Relaxed structures: amorphous Si59Sr23Al18 oxide

A learned potential made each cell by melting and quenching, and DFT then relaxed it at 0 K.

A cell of the glass, with its volume free (Al6O62Si22Sr9), relaxed in r2SCAN+rVV10:
99
Lattice="11.1909 0 0 0 11.1909 0 0 0 11.1909" pbc="T T T"
O 1.43 6.703 0.147
Si 6.819 9.896 0.267
O 2.424 9.625 0.515
Sr 1.145 1.648 0.659
O 4.445 5.866 0.711
O 8.271 2.156 0.781
O 6.165 3.968 0.77
Si 1.058 5.258 0.788
O 5.394 10.353 0.936
Sr 5.571 1.744 1.316
O 7.969 9.492 1.259
Al 3.756 10.172 1.433
O 2.309 4.533 1.481
Si 9.807 6.649 1.482
Si 3.567 5.441 2.011
O 0.027 5.705 2.004
O 10.61 2.779 2.056
Si 9.127 2.05 2.199
O 8.889 5.503 2.161
O 9.983 8.085 2.157
O 3.284 0.554 2.257
Sr 1.346 8.174 2.296
Al 9.219 9.864 2.438
O 8.906 0.554 2.721
O 11.007 10.342 2.729
O 3.188 6.716 2.87
O 4.348 4.342 2.989
Al 10.068 4.321 2.953
Sr 6.811 4.796 3.064
O 3.495 9.452 3.094
O 8.624 3.138 3.347
O 6.913 7.203 3.636
Si 3.168 10.951 3.686
O 6.055 1.903 3.75
O 8.471 9.509 4.022
Si 0.216 10.479 4.262
O 1.727 11.024 4.381
O 2.282 4.585 4.525
O 10.831 4.642 4.502
Si 7.965 8.039 4.479
Si 3.872 4.294 4.582
Sr 4.725 7.704 4.624
O 4.243 0.188 4.772
O 9.344 7.195 4.896
O 0.17 9 4.937
Si 5.085 1.562 4.979
Sr 8.084 1.194 5.118
O 10.6 0.317 5.247
O 4.019 2.794 5.207
Si 0.93 4.168 5.295
O 0.83 2.553 5.448
O 4.834 5.262 5.407
Si 10.45 7.951 5.785
O 7.222 8.311 5.95
O 5.882 1.346 6.35
Si 0.1 1.407 6.262
O 0.366 7.004 6.417
O 4.238 8.872 6.624
O 1.226 4.678 6.845
O 7.836 3.159 6.918
O 9.659 8.668 7.028
O 9.98 1.769 7.138
O 1.166 0.698 7.262
Si 8.006 8.719 7.313
Sr 5.617 3.697 7.358
Si 1.256 6.187 7.452
O 2.66 6.912 7.685
O 7.791 10.214 7.811
Si 3.779 8.117 7.934
Si 8.946 2.813 7.986
Sr 5.5 10.997 8.165
O 7.673 7.577 8.435
O 3.269 2.052 8.461
Si 1.774 1.422 8.626
O 9.723 4.078 8.562
O 5.04 7.311 8.602
Sr 10.201 10.611 8.739
O 0.501 5.943 8.897
O 3.301 9.225 9.016
O 0.815 2.619 9.054
O 8.503 1.839 9.229
Al 0.059 4.17 9.297
O 5.585 1.839 9.47
Si 6.409 7.405 9.45
O 1.63 0.214 9.698
O 0.493 8.813 9.657
Si 4.197 2.526 9.812
O 4.547 4.188 9.756
Al 1.983 9.69 10.028
O 6.483 5.995 10.234
Al 0.174 7.199 10.183
O 6.404 8.742 10.377
O 7.324 0.053 10.657
Si 8.568 1.148 10.706
O 10.016 0.487 10.888
O 0.359 4.219 11.001
Si 5.441 4.955 10.962
O 9.917 6.762 11.061
O 3.456 2.133 11.155

A cell of the glass, with its volume free (Al8O64Si22Sr8), relaxed in r2SCAN+rVV10:
102
Lattice="11.3806 0 0 0 11.3806 0 0 0 11.3806" pbc="T T T"
Si 9.636 1.739 0.162
O 6.092 6.319 0.396
O 1.991 0.984 0.478
Si 2.255 4.91 0.467
O 2.228 9.212 0.622
Al 1.318 10.706 0.556
O 9.612 0.402 1.076
O 9.652 3.009 1.149
O 3.729 4.583 1.079
O 8.17 7.699 1.074
Al 4.733 5.964 1.493
O 1.389 5.627 1.639
O 3.892 7.436 1.674
Si 3.197 8.851 1.86
O 4.195 10.162 1.905
O 8.571 5.156 1.982
Al 7.266 6.314 2.008
Sr 10.526 6.858 2.039
O 6.795 9.994 2.083
O 0.512 10.918 2.097
Sr 3.399 2.136 2.164
O 9.78 9.372 2.229
Si 10.315 10.9 2.262
O 7.368 2.765 2.413
Si 8.778 3.601 2.384
Al 8.105 8.958 2.494
O 5.514 0.881 2.608
O 5.822 5.653 2.8
Si 5.485 10.607 2.759
O 7.83 7.411 3.345
O 2.384 8.886 3.255
Al 1.648 5.474 3.415
Si 6.491 1.931 3.479
O 9.877 0.118 3.74
O 2.538 3.98 3.687
O 9.508 3.424 3.793
O 11.359 5.546 3.864
O 2.39 1.484 4.291
O 5.252 10.257 4.343
O 7.383 0.872 4.352
O 5.54 2.776 4.432
O 2.63 6.552 4.382
O 8.124 9.649 4.393
Si 2.273 8.127 4.728
Si 8.575 11.195 4.675
Al 10.638 4.271 4.788
Si 2.119 2.932 4.889
Sr 4.887 5.272 4.941
Al 7.691 8.003 4.98
O 0.912 8.597 5.347
O 0.632 3.317 5.411
O 6.001 7.849 5.378
Sr 1.194 11.009 5.398
O 3.532 8.711 5.615
Si 5.075 9.17 5.626
O 8.825 7.187 5.942
O 3.156 3.307 6.126
O 8.821 11.366 6.231
Sr 5.287 0.942 6.348
O 9.89 4.72 6.314
Si 8.904 5.885 6.845
O 11.212 0.944 6.885
O 5.518 9.984 6.923
O 7.361 5.31 7.009
O 2.778 0.303 7.137
Si 9.789 0.512 7.427
O 5.084 4.287 7.384
Si 3.669 3.524 7.642
Sr 0 3.153 7.84
O 9.153 1.943 8.042
O 2.578 6.949 8.119
Si 6.447 4.718 8.209
O 9.391 6.276 8.336
O 4.083 2.151 8.359
O 2.494 4.284 8.447
O 6.738 0.956 8.472
O 9.731 10.762 8.537
Si 3.058 0.823 8.615
Si 7.807 1.991 9.003
O 7.218 3.523 8.95
Si 2.039 5.782 8.978
O 11.219 8.231 9.027
O 0.374 5.585 9.066
Si 10.624 6.761 9.245
O 1.777 1.686 9.297
O 5.876 5.773 9.256
Sr 6.091 10.175 9.28
Sr 2.602 8.932 9.448
O 3.766 11.139 9.565
Al 10.589 9.792 9.654
O 7.419 7.732 9.955
O 4.868 8.146 10.098
Si 5.96 7.024 10.281
O 0.58 10.492 10.402
O 8.373 1.744 10.528
O 2.421 5.896 10.573
O 11.023 1.908 10.676
O 9.285 9.368 10.739
Si 1.268 1.974 10.813
O 9.903 6.786 10.756
Si 8.691 7.924 10.937
O 1.636 3.477 11.362

A cell of the glass, with its volume free (Al6O62Si22Sr9), relaxed in r2SCAN+rVV10:
99
Lattice="11.361 0 0 0 11.361 0 0 0 11.361" pbc="T T T"
Al 3.519 1.725 0
O 2.101 0.725 0.257
O 4.101 5.66 0.443
Sr 7.917 3.064 0.519
Al 9.365 11.185 0.456
Si 2.328 10.518 0.587
O 8.057 7.478 0.939
O 3.869 10.351 0.89
Si 3.717 7.17 0.966
Al 5.425 9.68 1.04
O 7.99 0.634 1.154
O 3.688 2.767 1.389
O 10.703 0.059 1.533
O 4.995 8.006 1.685
O 10.976 4.552 1.773
Sr 1.999 4.636 1.914
O 2.448 7.012 1.906
O 1.496 9.968 1.87
O 8.439 5.201 2.028
O 6.041 1.803 2.312
Si 8.299 6.82 2.382
O 6.269 10.444 2.368
Si 7.042 0.479 2.457
Si 4.681 2.602 2.645
Si 0.435 10.998 2.632
Si 9.72 4.367 2.731
O 9.143 2.853 2.9
O 9.801 7.218 2.923
O 1.404 0.952 2.984
O 5.044 4.032 3.302
Al 5.552 7.797 3.405
O 7.169 7.155 3.462
O 7.917 0.749 3.803
O 3.837 1.854 3.822
O 4.464 6.547 3.818
Sr 2.173 8.415 3.901
O 0.104 10.223 3.989
Si 2.512 0.967 4.17
O 9.794 4.989 4.234
O 0.616 6.352 4.17
Si 8.621 2.139 4.329
O 2.747 4.72 4.313
Si 4.384 5.077 4.401
Si 10.349 6.561 4.371
O 4.917 9.059 4.363
O 3.057 10.813 4.453
O 9.937 1.825 5.247
O 7.626 3.079 5.157
Si 1.622 5.561 5.262
Si 4.455 10.301 5.269
O 1.821 1.578 5.468
O 5.39 0.125 5.654
O 9.743 7.159 5.672
O 5.089 4.911 5.824
Sr 5.485 2.393 5.996
O 0.845 4.392 6.015
Sr 7.827 5.573 6.008
O 2.373 6.762 5.959
Sr 11.288 11.144 6.13
Al 1.491 2.881 6.589
O 3.767 9.54 6.57
Al 9.953 2.388 6.921
O 3.004 3.254 7.374
Sr 4.191 6.815 7.444
O 0.221 2.114 7.514
O 9.386 3.911 7.509
O 6.565 7.268 7.522
O 9.156 0.983 7.688
O 1.769 10.941 7.827
Si 3.126 10.109 7.961
O 5.018 2.123 8.496
O 2.802 8.636 8.645
O 7.644 5.274 8.651
Si 3.745 3.165 8.781
O 4.32 10.914 8.761
Si 7.037 6.771 8.945
Si 8.74 4.116 8.98
O 6.928 0.341 9.095
Si 8.373 1.107 9.088
O 4.236 4.663 9.239
Si 5.347 0.694 9.313
O 7.965 2.685 9.328
Sr 0.702 0.898 9.587
O 8.149 7.662 9.765
O 2.821 2.56 9.963
O 5.777 6.538 9.977
Si 2.106 8.312 10.098
O 0.997 7.206 10.166
O 9.45 0.727 10.273
O 9.581 4.456 10.284
Si 5.11 5.165 10.583
O 1.647 9.814 10.63
O 5.022 1.016 10.851
O 3.447 7.999 10.975
O 6.033 4.039 11.129
Si 7.918 8.603 11.097
O 6.514 9.349 11.106
Sr 10.454 6.429 11.258
O 9.204 9.534 11.303

A cell of the glass, with its volume free (Al6O61Si22Sr8), relaxed in r2SCAN+rVV10:
97
Lattice="11.285 0 0 0 11.285 0 0 0 11.285" pbc="T T T"
O 1.707 3.32 0.092
Si 10.511 5.103 0.519
O 9.046 5.777 0.514
O 3.031 5.965 0.542
O 0.35 6.275 0.45
O 5.243 10.557 0.482
Si 1.785 7.054 0.57
Si 5.533 0.835 0.681
O 9.746 2.102 0.675
Al 3.004 4.184 0.751
Sr 2.82 10.188 0.949
Si 7.487 5.447 1.005
O 7.219 8.553 1.09
O 7.008 1.093 1.233
O 7.39 3.866 1.264
Al 8.157 2.333 1.395
Sr 10.629 9.331 1.528
O 4.393 1.375 1.741
O 1.723 8.068 1.793
O 10.775 4.237 1.907
Si 10.467 2.594 2.036
O 0.579 1.843 2.347
O 3.249 4.115 2.389
O 7.221 6.257 2.399
Si 6.84 7.86 2.517
O 1.068 10.529 2.875
O 9.139 2.42 3.021
O 5.433 8.289 3.11
Si 1.251 0.749 3.346
Si 4.382 1.324 3.386
O 7.953 8.426 3.611
O 2.836 0.876 3.678
O 10.592 7.806 3.719
O 5.591 0.477 3.948
Si 3.364 3.92 3.946
O 9.701 10.277 3.907
O 4.562 2.79 4.104
Si 9.398 8.706 4.286
Sr 1.723 8.613 4.374
O 1.922 3.465 4.507
Sr 10.821 5.395 4.615
O 0.417 1.092 4.746
Sr 7.155 2.326 4.742
O 3.881 5.227 4.747
Sr 6.131 9.725 4.918
Al 10.348 11.276 5.184
O 1.552 6.395 5.288
Al 0.958 2.582 5.648
Si 2.922 5.863 5.904
O 9.116 8.577 5.878
O 8.951 0.688 6
O 10.845 3.451 6.028
O 3.865 9.747 6.079
O 0.088 10.235 6.16
O 3.689 7.148 6.5
O 7.557 3.515 6.75
O 9.828 6.17 6.789
O 2.071 2.174 6.966
O 5.695 1.587 7.054
O 2.836 4.752 7.077
Si 4.22 8.533 7.052
Si 9.534 7.666 7.191
O 5.844 8.387 7.215
O 7.384 10.361 7.358
Si 8.515 0.251 7.52
Si 6.776 2.532 7.748
Si 11.098 10.001 7.739
Sr 3.657 0.357 7.904
Si 2.46 3.447 7.901
Sr 9.64 4.07 7.892
O 10.807 8.413 7.929
O 8.249 7.896 8.176
Si 7.044 8.97 8.176
O 9.788 10.849 8.239
O 8.005 1.536 8.368
O 3.616 8.913 8.543
O 1.039 10.613 8.577
O 1.178 3.853 8.813
O 3.651 2.87 8.853
O 6.224 3.431 9.032
O 4.009 6.368 9.321
O 6.589 9.333 9.638
Si 3.513 7.834 9.746
O 0.357 1.598 9.827
Si 4.915 3.023 9.871
Si 1.118 0.13 10.041
O 2.702 0.292 10.226
Si 0.67 3.134 10.189
O 10.654 4.128 10.488
O 2.045 7.925 10.463
O 5.224 1.609 10.566
Al 4.732 5.994 10.887
O 4.471 4.132 10.992
O 4.56 8.063 11.029
O 6.417 5.976 11.214
Al 6.029 9.089 11.239
O 0.489 10.553 11.229

A cell of the glass, with its volume free (Al8O65Si22Sr9), relaxed in r2SCAN+rVV10:
104
Lattice="11.2867 0 0 0 11.2867 0 0 0 11.2867" pbc="T T T"
O 2.649 8.074 0.011
Si 0.997 2.075 0.309
Sr 3.812 3.453 0.34
Si 6.047 6.044 0.323
O 10.035 5.652 0.366
O 8.444 9.375 0.486
O 5.893 10.069 0.504
O 2.201 5.559 0.56
O 6.609 7.532 0.572
O 0.221 0.695 0.767
O 3.359 10.694 0.801
O 7.83 3.426 0.917
Si 4.837 11.249 0.949
O 5.931 5.025 1.546
Al 2.801 9.144 1.468
O 1.784 2.639 1.621
O 1.072 9.551 1.62
O 10.147 7.827 1.817
Si 9.192 9.082 1.933
Si 0.313 10.917 2
Al 10.013 6.009 2.074
Si 1.99 5.862 2.187
Al 7.576 4.516 2.281
O 8.161 6.286 2.363
O 10.009 10.453 2.352
O 5.175 0.457 2.454
O 2.834 7.206 2.464
O 0.451 5.979 2.595
O 9.49 4.323 2.69
O 3.98 9.239 2.893
O 2.673 4.692 3.114
O 8.084 8.81 3.118
Al 1.701 3.201 3.238
O 0.951 0.363 3.291
O 5.858 7.302 3.327
Si 7.43 7.304 3.437
Al 4.178 7.606 3.559
Al 4.575 10.687 3.737
O 7.015 4.312 3.94
Si 9.968 3.53 4.041
O 0.291 3.66 4.128
Sr 8.285 0.084 4.253
O 9.405 2.08 4.331
O 2.594 2.212 4.332
Si 1.98 0.719 4.529
O 5.985 10.241 4.675
O 3.172 10.981 4.694
O 7.907 6.699 4.885
O 3.756 6.879 5.092
Sr 4.784 3.955 5.174
O 9.337 4.516 5.236
Si 7.781 5.065 5.191
Sr 1.402 5.61 5.457
O 0.987 0.759 5.817
O 5.161 1.721 5.821
Si 6.494 9.658 6.086
O 8.071 9.827 6.207
O 6.921 4.737 6.485
O 5.924 8.231 6.535
Al 4.313 7.518 6.62
O 0.039 9.69 6.852
O 3.047 4.63 6.977
Si 5.934 1.14 7.055
O 3.148 8.716 7.07
Si 0.577 11.233 7.148
O 7.52 1.333 7.158
O 0.249 4.299 7.189
Sr 9.292 3.005 7.264
O 0.278 6.981 7.342
O 5.79 10.674 7.258
O 9.309 5.606 7.822
O 10.759 0.801 7.919
O 4.756 6.342 7.866
O 2.041 11.068 7.922
Si 10.881 5.548 7.951
Si 0.071 8.49 7.979
Sr 2.459 2.411 8.129
Sr 7.245 6.62 8.084
Si 2.719 9.604 8.33
O 5.043 1.508 8.448
Si 3.647 5.249 8.365
Sr 8.841 10.661 8.361
O 1.377 8.836 8.949
O 10.095 8.559 8.956
Al 5.664 10.086 8.99
O 4.007 4.015 9.319
O 2.633 6.239 9.292
O 3.995 9.853 9.279
O 6.747 0.079 9.645
O 0.021 5.398 9.551
O 6.795 8.843 9.601
Si 5.928 1.451 9.825
O 6.803 2.782 9.86
O 9.133 3.84 9.894
O 2.065 2.027 10.426
O 7.018 5.335 10.463
Si 10.462 4.504 10.628
Si 7.705 3.833 10.679
Si 3.027 6.603 10.813
O 4.577 6.22 10.992
Sr 0.072 7.846 10.983
O 5.07 1.281 11.212
Si 6.937 8.978 11.241
O 11.172 3.221 11.253
